Relaxed surfaces of Y2Mo3O12 (C2/c)

Miller indices refer to the conventional cell with roughly a = 7.5 Å, b = 11.3 Å, c = 11.3 Å, beta = 109.1°. A slab's termination, or an adsorbate's site, needn't be the most stable one. Unless it was free, the lattice is the bulk crystal's, which may come from another functional.

A (010) slab with H added as an adsorbate (1 H, 12 Mo, 48 O and 8 Y atoms, net moment 1 μB), relaxed in r2SCAN with the first 34 atoms held:
69
Lattice="7.4976 0 0 -3.7176 10.7357 0 0 0 25.8685" pbc="T T F"
O 6.732 0.323 6.246
O -1.093 5.045 6.246
O 2.722 1.166 6.616
O 2.917 4.202 6.616
O -0.767 7.719 6.763
O 2.688 8.385 6.763
Mo 2.819 2.684 7.533
Mo -0.924 6.112 7.532
Mo 2.846 9.991 7.532
Y 2.82 6.294 7.638
Y -0.899 9.809 7.638
O 0.755 5.813 8.263
O 4.904 6.272 8.311
O -2.983 9.831 8.311
O 1.166 10.29 8.263
O 4.267 2.56 8.551
O 1.372 2.808 8.551
O 6.768 0.89 9.242
O -1.129 4.477 9.242
O 2.336 7.74 9.377
O -0.414 8.364 9.377
O 2.577 0.476 9.461
O 3.061 4.892 9.461
Mo 0.857 0.694 10.108
Mo 4.782 4.674 10.108
Y 4.684 0.994 10.245
Y 0.955 4.374 10.245
Mo 0.961 8.052 10.406
O 0.906 2.184 11.068
O 4.733 3.184 11.068
O 5.079 5.942 11.245
O 0.507 6.498 11.211
O 1.414 9.606 11.211
O -3.158 10.162 11.245
O 3.195 0.59 12.06
O 2.431 4.799 12.14
O -0.933 8.507 12.138
O 6.089 1.155 12.215
O -0.505 4.24 12.168
O 2.755 7.589 12.412
Mo 6.52 2.721 13.022
Y -0.932 6.381 13.089
Mo -0.811 9.978 13.118
Y 2.838 9.802 13.156
Mo 2.76 6.04 13.295
O 4.489 5.938 13.865
O -2.412 10.404 13.949
O 0.439 2.385 13.98
O 0.704 9.846 14.009
O 5.184 3.028 14.105
O 1.127 6.383 14.174
O -1.321 8.041 14.723
O 3.31 8.371 14.893
O 2.657 4.704 15.048
O -0.802 5.06 15.052
O 6.372 0.566 15.306
O 3.275 1.215 15.59
Y 1.088 1.088 15.711
Y 4.719 4.646 15.773
Mo 0.94 5.144 15.805
Mo -2.696 8.238 15.833
Mo 4.932 1.139 16.288
O 0.749 3.224 16.615
O -2.523 9.752 16.745
O 4.702 6.737 16.77
O 5.306 2.787 16.914
H -0.123 3.193 17.043
O 1.072 6.094 17.173
O 4.861 0.143 17.643

A (010) slab with H added as an adsorbate (1 H, 12 Mo, 48 O and 8 Y atoms, net moment 1 μB), relaxed in r2SCAN with the first 34 atoms held:
69
Lattice="7.4976 0 0 -3.7176 10.7357 0 0 0 25.8685" pbc="T T F"
O 6.732 0.323 6.246
O -1.093 5.045 6.246
O 2.722 1.166 6.616
O 2.917 4.202 6.616
O -0.767 7.719 6.763
O 2.688 8.385 6.763
Mo 2.819 2.684 7.533
Mo -0.924 6.112 7.532
Mo 2.846 9.991 7.532
Y 2.82 6.294 7.638
Y -0.899 9.809 7.638
O 0.755 5.813 8.263
O 4.904 6.272 8.311
O -2.983 9.831 8.311
O 1.166 10.29 8.263
O 4.267 2.56 8.551
O 1.372 2.808 8.551
O 6.768 0.89 9.242
O -1.129 4.477 9.242
O 2.336 7.74 9.377
O -0.414 8.364 9.377
O 2.577 0.476 9.461
O 3.061 4.892 9.461
Mo 0.857 0.694 10.108
Mo 4.782 4.674 10.108
Y 4.684 0.994 10.245
Y 0.955 4.374 10.245
Mo 0.961 8.052 10.406
O 0.906 2.184 11.068
O 4.733 3.184 11.068
O 5.079 5.942 11.245
O 0.507 6.498 11.211
O 1.414 9.606 11.211
O -3.158 10.162 11.245
O 2.427 4.795 12.146
O 3.246 0.575 12.152
O 6.109 1.137 12.215
O -0.495 4.237 12.177
O 2.833 7.546 12.273
O -0.878 8.536 12.37
Mo 6.54 2.705 13.006
Y 2.936 9.709 13.047
Y -0.939 6.446 13.079
Mo 2.736 6.078 13.262
Mo -0.796 10.111 13.342
O 4.465 5.887 13.914
O -2.608 10.305 13.942
O 0.431 2.385 14.02
O 5.183 3.014 14.069
O 1.159 6.378 14.123
O 0.916 9.457 14.176
H 0.89 8.547 14.521
O 3.277 8.202 14.822
O -1.313 7.961 14.905
O 2.604 4.521 15.036
O 3.136 0.693 15.122
O -0.707 4.949 15.143
O 6.297 0.56 15.314
Y 0.96 0.926 15.713
Y 4.696 4.549 15.741
Mo 0.956 4.632 15.867
Mo -2.791 8.107 15.868
Mo 4.701 0.886 16.097
O 0.844 3.017 16.622
O 4.68 2.534 16.765
O 4.587 6.596 16.793
O -2.708 9.621 16.795
O 1.138 5.698 17.154
O 0.853 10.594 17.422

A (010) slab (12 Mo, 48 O and 8 Y atoms), relaxed in r2SCAN with the first 34 atoms held:
68
Lattice="7.4976 0 0 -3.7176 10.7357 0 0 0 25.8685" pbc="T T F"
O 6.732 0.323 6.246
O -1.093 5.045 6.246
O 2.722 1.166 6.616
O 2.917 4.202 6.616
O -0.767 7.719 6.763
O 2.688 8.385 6.763
Mo 2.819 2.684 7.533
Mo -0.924 6.112 7.532
Mo 2.846 9.991 7.532
Y 2.82 6.294 7.638
Y -0.899 9.809 7.638
O 0.755 5.813 8.263
O 4.904 6.272 8.311
O -2.983 9.831 8.311
O 1.166 10.29 8.263
O 4.267 2.56 8.551
O 1.372 2.808 8.551
O 6.768 0.89 9.242
O -1.129 4.477 9.242
O 2.336 7.74 9.377
O -0.414 8.364 9.377
O 2.577 0.476 9.461
O 3.061 4.892 9.461
Mo 0.857 0.694 10.108
Mo 4.782 4.674 10.108
Y 4.684 0.994 10.245
Y 0.955 4.374 10.245
Mo 0.961 8.052 10.406
O 0.906 2.184 11.068
O 4.733 3.184 11.068
O 5.079 5.942 11.245
O 0.507 6.498 11.211
O 1.414 9.606 11.211
O -3.158 10.162 11.245
O 3.192 0.561 12.095
O 2.46 4.81 12.125
O 6.097 1.147 12.19
O -0.49 4.241 12.161
O -0.938 8.506 12.171
O 2.796 7.579 12.335
Mo 6.545 2.706 12.993
Y -0.922 6.374 13.1
Y 2.831 9.783 13.148
Mo -0.83 9.967 13.168
Mo 2.754 6.071 13.268
O 4.481 5.905 13.905
O -2.487 10.324 13.936
O 0.45 2.396 13.982
O 0.705 9.773 14.032
O 5.203 3.038 14.061
O 1.158 6.285 14.128
O -1.334 7.992 14.745
O 3.272 8.27 14.853
O 2.659 4.561 15.058
O -0.714 4.991 15.108
O 6.327 0.527 15.172
O 3.141 1.07 15.291
Y 0.985 1.002 15.72
Y 4.733 4.572 15.773
Mo 0.974 4.72 15.828
Mo -2.746 8.151 15.818
Mo 4.772 0.991 16.068
O 0.845 3.102 16.575
O -2.616 9.659 16.742
O 5.012 2.602 16.799
O 4.667 6.652 16.762
O 1.133 5.774 17.126
O 0.925 10.667 17.368

A (010) slab (12 Mo, 48 O and 8 Y atoms), relaxed in HSE06+D4 with the first 34 atoms held:
68
Lattice="7.4976 0 0 -3.7176 10.7357 0 0 0 25.8685" pbc="T T F"
O 6.732 0.323 6.246
O -1.093 5.045 6.246
O 2.722 1.166 6.616
O 2.917 4.202 6.616
O -0.767 7.719 6.763
O 2.688 8.385 6.763
Mo 2.819 2.684 7.533
Mo -0.924 6.112 7.532
Mo 2.846 9.991 7.532
Y 2.82 6.294 7.638
Y -0.899 9.809 7.638
O 0.755 5.813 8.263
O 4.904 6.272 8.311
O -2.983 9.831 8.311
O 1.166 10.29 8.263
O 4.267 2.56 8.551
O 1.372 2.808 8.551
O 6.768 0.89 9.242
O -1.129 4.477 9.242
O 2.336 7.74 9.377
O -0.414 8.364 9.377
O 2.577 0.476 9.461
O 3.061 4.892 9.461
Mo 0.857 0.694 10.108
Mo 4.782 4.674 10.108
Y 4.684 0.994 10.245
Y 0.955 4.374 10.245
Mo 0.961 8.052 10.406
O 0.906 2.184 11.068
O 4.733 3.184 11.068
O 5.079 5.942 11.245
O 0.507 6.498 11.211
O 1.414 9.606 11.211
O -3.158 10.162 11.245
O 3.186 0.568 12.114
O 6.108 1.134 12.125
O -0.47 4.233 12.125
O 2.453 4.8 12.114
O 2.781 7.533 12.309
O -0.859 8.571 12.309
Mo -0.929 2.684 12.909
Y -0.925 6.369 13.103
Y 2.846 9.734 13.103
Mo 2.744 6.046 13.248
Mo -0.823 10.057 13.248
O 0.427 2.356 13.928
O 5.212 3.012 13.928
O 4.465 5.845 13.863
O -2.543 10.259 13.863
O 1.152 6.24 14.1
O 0.77 9.864 14.1
O -1.355 7.924 14.79
O 3.276 8.18 14.79
O 3.006 0.854 15.006
O 2.633 4.514 15.006
O 6.366 0.439 15.062
O -0.727 4.929 15.062
Y 0.927 0.931 15.659
Y 4.712 4.436 15.659
Mo 4.684 0.708 15.768
Mo 0.955 4.66 15.768
Mo -2.788 8.052 15.803
O 4.813 2.322 16.495
O 0.825 3.046 16.495
O 4.611 6.536 16.698
O -2.69 9.567 16.698
O 1.104 5.693 17.062
O 0.817 10.41 17.062

A (010) slab with H added as an adsorbate (1 H, 12 Mo, 48 O and 8 Y atoms, net moment 1 μB), relaxed in HSE06+D4 with the first 34 atoms held:
69
Lattice="7.4976 0 0 -3.7176 10.7357 0 0 0 25.8685" pbc="T T F"
O 6.732 0.323 6.246
O -1.093 5.045 6.246
O 2.722 1.166 6.616
O 2.917 4.202 6.616
O -0.767 7.719 6.763
O 2.688 8.385 6.763
Mo 2.819 2.684 7.533
Mo -0.924 6.112 7.532
Mo 2.846 9.991 7.532
Y 2.82 6.294 7.638
Y -0.899 9.809 7.638
O 0.755 5.813 8.263
O 4.904 6.272 8.311
O -2.983 9.831 8.311
O 1.166 10.29 8.263
O 4.267 2.56 8.551
O 1.372 2.808 8.551
O 6.768 0.89 9.242
O -1.129 4.477 9.242
O 2.336 7.74 9.377
O -0.414 8.364 9.377
O 2.577 0.476 9.461
O 3.061 4.892 9.461
Mo 0.857 0.694 10.108
Mo 4.782 4.674 10.108
Y 4.684 0.994 10.245
Y 0.955 4.374 10.245
Mo 0.961 8.052 10.406
O 0.906 2.184 11.068
O 4.733 3.184 11.068
O 5.079 5.942 11.245
O 0.507 6.498 11.211
O 1.414 9.606 11.211
O -3.158 10.162 11.245
O 3.199 0.576 12.043
O -0.499 4.237 12.142
O 2.438 4.818 12.126
O -0.923 8.514 12.124
O 6.081 1.163 12.198
O 2.749 7.585 12.409
Mo 6.513 2.728 12.981
Y -0.937 6.389 13.069
Y 2.827 9.81 13.131
Mo -0.806 9.978 13.092
Mo 2.754 6.044 13.274
O 4.476 5.964 13.829
O 0.411 2.384 13.938
O -2.392 10.42 13.915
O 5.195 3.06 14.049
O 0.697 9.852 13.974
O 1.123 6.389 14.133
O -1.334 8.057 14.683
O 3.324 8.415 14.861
O 2.661 4.732 14.997
O -0.804 5.088 15.015
O 6.362 0.603 15.305
O 3.286 1.225 15.568
Y 1.098 1.104 15.653
Y 4.72 4.678 15.716
Mo 0.941 5.163 15.752
Mo -2.694 8.265 15.789
Mo 4.929 1.174 16.271
O 0.747 3.245 16.543
O 4.696 6.771 16.71
O -2.51 9.767 16.69
O 5.284 2.827 16.858
H -0.121 3.209 16.97
O 1.065 6.098 17.111
O 4.864 0.207 17.629
